Relaxed surfaces of RuO2 (Pbcn)

Miller indices refer to the conventional cell with roughly a = 4.4 Å, b = 5.5 Å, c = 5.0 Å. A slab's termination, or an adsorbate's site, needn't be the most stable one. Unless it was free, the lattice is the bulk crystal's, which may come from another functional.

A (110) slab (24 O and 12 Ru atoms), relaxed in r2SCAN:
36
Lattice="5.119 0 0 0 7.0707 0 0 0 23.6991" pbc="T T F"
O 0.334 2.863 7.018
O 2.231 6.398 7.018
O 4.764 0.343 7.963
O 2.92 3.878 7.963
Ru 4.03 2.168 8.062
Ru 3.654 5.704 8.063
O 2.233 1.546 8.605
O 0.332 5.081 8.605
Ru 1.155 3.25 8.704
Ru 1.41 6.786 8.704
O 4.657 2.577 9.776
O 3.027 6.113 9.776
O 0.487 0.115 10.447
O 2.078 3.65 10.447
O 2.921 1.167 11.458
Ru 3.722 2.983 11.464
O 4.763 4.702 11.458
Ru 3.962 6.518 11.464
Ru 1.162 0.545 12.197
O 0.362 2.362 12.203
Ru 1.403 4.081 12.197
O 2.203 5.897 12.203
O 3.047 3.414 13.214
O 4.638 6.949 13.214
O 2.098 0.951 13.885
O 0.467 4.487 13.885
Ru 3.715 0.278 14.957
Ru 3.97 3.814 14.957
O 4.793 1.983 15.056
O 2.892 5.518 15.056
Ru 1.471 1.36 15.599
Ru 1.094 4.895 15.599
O 2.205 3.186 15.698
O 0.361 6.721 15.698
O 2.893 0.666 16.643
O 4.791 4.201 16.643

A (111) slab (32 O and 16 Ru atoms), relaxed in r2SCAN:
48
Lattice="6.7173 0 0 2.8162 6.4856 0 0 0 25.445" pbc="T T F"
O 2.752 5.835 7.314
O 6.79 5.532 7.689
O 4.7 3.745 7.767
Ru 5.208 0.325 8.201
O 1.867 3.31 8.219
Ru 6.529 3.747 8.183
O 6.571 1.78 8.41
Ru 3.291 4.65 8.65
Ru 1.81 1.448 8.82
O 3.787 1.405 9.099
O 4.552 6.044 9.292
O 8.661 5.77 9.682
O 6.558 4.108 10.052
O 3.901 3.837 10.425
O 1.827 2.008 10.637
Ru 3.8 1.973 10.99
Ru 5.193 5.208 11
O 5.754 1.656 11.171
O 3.779 0.034 11.406
Ru 7.134 2.977 11.6
Ru 8.552 6.219 11.606
O 3.807 6.188 11.952
O 8.465 4.337 12.151
O 5.818 4.1 12.541
O 3.716 2.385 12.903
O 1.07 2.148 13.294
O 5.728 0.298 13.493
Ru 0.983 0.267 13.838
Ru 2.401 3.508 13.844
O 5.756 6.452 14.039
O 3.781 4.829 14.273
Ru 4.342 1.277 14.444
Ru 5.735 4.513 14.454
O 7.708 4.478 14.808
O 5.634 2.648 15.019
O 2.977 2.378 15.392
O 0.873 0.715 15.763
O 4.983 0.442 16.153
O 5.748 5.08 16.345
Ru 7.725 5.038 16.624
Ru 6.244 1.836 16.795
O 2.963 4.706 17.035
O 7.668 3.175 17.225
Ru 4.327 6.16 17.243
Ru 3.006 2.738 17.261
O 4.835 2.741 17.678
O 2.745 0.954 17.755
O 6.783 0.651 18.13

A (001) slab (24 O and 12 Ru atoms), relaxed in r2SCAN:
36
Lattice="4.3494 0 0 0 5.5747 0 0 0 28.9383" pbc="T T F"
O 3.134 0.383 7.314
O 3.387 3.171 7.314
Ru 2.321 1.875 8.1
Ru 4.2 4.662 8.1
O 0.965 0.676 8.902
O 1.208 3.463 8.901
O 3.189 2.126 9.809
O 3.334 4.914 9.809
Ru 0.02 0.818 10.614
Ru 2.152 3.605 10.614
O 1.138 2.164 11.496
O 1.035 4.952 11.496
O 3.331 0.657 12.331
O 3.19 3.444 12.331
Ru 2.175 1.992 13.191
Ru 4.347 4.779 13.191
O 1.04 0.643 14.051
O 1.132 3.431 14.051
O 3.215 2.144 14.887
O 3.307 4.932 14.887
Ru 0 0.796 15.747
Ru 2.172 3.583 15.747
O 1.157 2.13 16.607
O 1.016 4.918 16.607
O 3.312 0.623 17.443
O 3.209 3.41 17.443
Ru 2.195 1.969 18.324
Ru 4.327 4.757 18.324
O 1.014 0.661 19.13
O 1.159 3.448 19.129
O 3.14 2.111 20.037
O 3.383 4.899 20.037
Ru 0.147 0.913 20.838
Ru 2.026 3.7 20.838
O 0.959 2.404 21.625
O 1.213 5.191 21.625

A (221) slab (56 O and 28 Ru atoms), relaxed in r2SCAN:
84
Lattice="7.0707 0 0 -2.6754 10.7971 0 0 0 26.7367" pbc="T T F"
O 6.516 1.115 7.079
O 3.868 0.832 8.161
O 5.063 3.232 8.152
O 0.244 9.022 8.281
Ru 5.711 0.138 8.462
Ru -0.343 2.44 8.533
Ru -0.52 10.729 8.483
O 1.589 1.839 8.598
Ru 3.352 2.776 8.621
O 2.723 4.517 8.697
O -2.303 9.96 8.723
O 3.794 7.173 8.947
O 2.501 9.432 9.642
O 0.173 3.924 9.722
O 1.185 6.641 9.755
O 6.011 1.304 9.938
Ru 2.971 5.846 9.979
Ru 0.707 8.563 10.047
Ru 4.239 8.59 10.117
Ru -0.532 5.751 10.253
O -1.032 7.657 10.295
O -0.061 10.47 10.314
O 4.742 5.019 10.43
O 3.661 2.384 10.47
O 2.388 4.577 11.412
O 3.463 7.222 11.391
O 1.125 1.892 11.494
O 4.527 9.942 11.51
Ru 2.893 1.041 11.703
Ru 0.591 3.822 11.729
Ru 6.438 1.01 11.782
Ru 4.153 3.738 11.82
O 1.044 8.355 11.948
O 5.919 2.936 12.004
O 4.653 0.202 12.053
O -0.108 5.693 12.079
O 3.41 2.368 13.096
O 4.517 5.137 13.106
O -1.514 7.888 13.11
O -0.316 10.49 13.068
Ru 3.8 6.991 13.291
Ru 0.287 7.126 13.359
Ru 1.435 9.614 13.379
Ru -2.078 9.749 13.447
O -0.121 0.805 13.632
O 0.987 3.575 13.642
O 3.235 8.852 13.629
O 2.037 6.25 13.671
O 4.505 0.249 14.659
O 5.548 3.007 14.734
O -0.256 5.741 14.685
O 0.677 8.385 14.79
Ru 0.244 2.205 14.918
Ru 3.805 2.12 15.009
Ru 1.503 4.902 15.035
Ru 5.029 4.933 14.956
O 3.271 4.051 15.244
O 4.264 6.798 15.229
O 2.008 1.365 15.326
O -1.743 9.518 15.348
O 6.724 0.924 16.307
O 0.735 3.559 16.268
O 1.782 6.27 16.424
O 2.752 9.084 16.444
Ru 4.928 0.192 16.485
Ru 4.552 8.151 16.622
Ru 1.013 8.177 16.691
Ru 1.425 0.097 16.759
O 5.456 4.639 16.801
O 4.222 2.019 17.016
O 0.535 10.099 16.983
O -0.781 7.308 17.097
O -2.073 9.568 17.792
O 1.673 1.427 18.041
O 4.023 6.78 18.016
Ru 1.043 3.167 18.117
O 2.807 4.105 18.14
Ru 4.738 3.503 18.205
Ru -1.317 5.805 18.276
Ru 2.24 6.012 18.256
O 1.476 7.719 18.458
O -0.667 2.711 18.586
O 0.527 5.111 18.578
O 4.95 4.828 19.659
